Relaxed crystal structures

CaCu4Cd2 (I4/mmm), relaxed in r2SCAN:
{"group": "I4/mmm", "cell": {"a": 6.621, "c": 5.414}, "sites": [["Ca", "2a", 0, 0, 0], ["Cu", "8h", 0.3173, 0.3173, 0], ["Cd", "4d", 0, 0.5, 0.25]]}

Cu4In2Sn (Cmcm), relaxed in r2SCAN:
{"group": "Cmcm", "cell": {"a": 12.644, "b": 7.235, "c": 5.196}, "sites": [["Cu", "4a", 0, 0, 0], ["Cu", "8e", 0.3474, 0, 0], ["Cu", "4c", 0, 0.6878, 0.25], ["Sn", "4c", 0, 0.311, 0.25], ["In", "8g", 0.3144, 0.3493, 0.25]]}

Cu4Hg2Zn (R-3), relaxed in r2SCAN:
{"group": "R-3", "cell": {"a": 13.175, "c": 12.303}, "sites": [["Zn", "3a", 0, 0, 0], ["Zn", "9d", 0.5, 0, 0.5], ["Zn", "6c", 0, 0, 0.3911], ["Hg", "18f", 0.2832, 0.8436, 0.3682], ["Hg", "18f", 0.7194, 0.1407, 0.3794], ["Cu", "18f", 0.2873, 0.8574, 0.0005], ["Cu", "18f", 0.1403, 0.931, 0.501], ["Cu", "18f", 0.3569, 0.072, 0.4988], ["Cu", "18f", 0.4271, 0.7851, 0.498]]}

SrCu4Zn2 (Pnma), relaxed in r2SCAN:
{"group": "Pnma", "cell": {"a": 8.277, "b": 5.185, "c": 10.231}, "sites": [["Sr", "4c", 0.2707, 0.25, 0.5616], ["Cu", "8d", 0.063, 0.5031, 0.3086], ["Zn", "4c", 0.1474, 0.25, 0.8579], ["Cu", "4c", 0.3181, 0.25, 0.2536], ["Cu", "4c", 0.0688, 0.25, 0.1045], ["Zn", "4c", 0.4093, 0.25, 0.0152]]}

CaCu4Zn2 (Pnma), relaxed in r2SCAN:
{"group": "Pnma", "cell": {"a": 8.123, "b": 5.044, "c": 10.101}, "sites": [["Ca", "4c", 0.2681, 0.25, 0.5633], ["Cu", "8d", 0.065, 0.505, 0.307], ["Zn", "4c", 0.1432, 0.25, 0.8566], ["Cu", "4c", 0.3159, 0.25, 0.2533], ["Cu", "4c", 0.0635, 0.25, 0.0972], ["Zn", "4c", 0.4094, 0.25, 0.0164]]}

Cu4Cd2Zn (R-3), relaxed in r2SCAN:
{"group": "R-3", "cell": {"a": 13.084, "c": 12.188}, "sites": [["Zn", "3a", 0, 0, 0], ["Zn", "9d", 0.5, 0, 0.5], ["Zn", "6c", 0, 0, 0.3844], ["Cd", "18f", 0.2835, 0.8508, 0.3713], ["Cd", "18f", 0.7182, 0.1421, 0.378], ["Cu", "18f", 0.2872, 0.8562, 0.0006], ["Cu", "18f", 0.1403, 0.9305, 0.5005], ["Cu", "18f", 0.3563, 0.0716, 0.4994], ["Cu", "18f", 0.4276, 0.7851, 0.4981]]}

SrCu4Zn2 (P21/c), relaxed in r2SCAN:
{"group": "P2_1/c", "cell": {"a": 5.186, "b": 10.383, "c": 8.214, "beta": 94.5}, "sites": [["Sr", "4e", 0.2824, 0.5605, 0.2655], ["Cu", "4e", 0.498, 0.3115, 0.0734], ["Cu", "4e", 0.9914, 0.3147, 0.0585], ["Zn", "4e", 0.2211, 0.8623, 0.1556], ["Zn", "4e", 0.2509, 0.249, 0.3187], ["Cu", "4e", 0.178, 0.099, 0.0617], ["Cu", "4e", 0.2445, 0.0152, 0.4069]]}
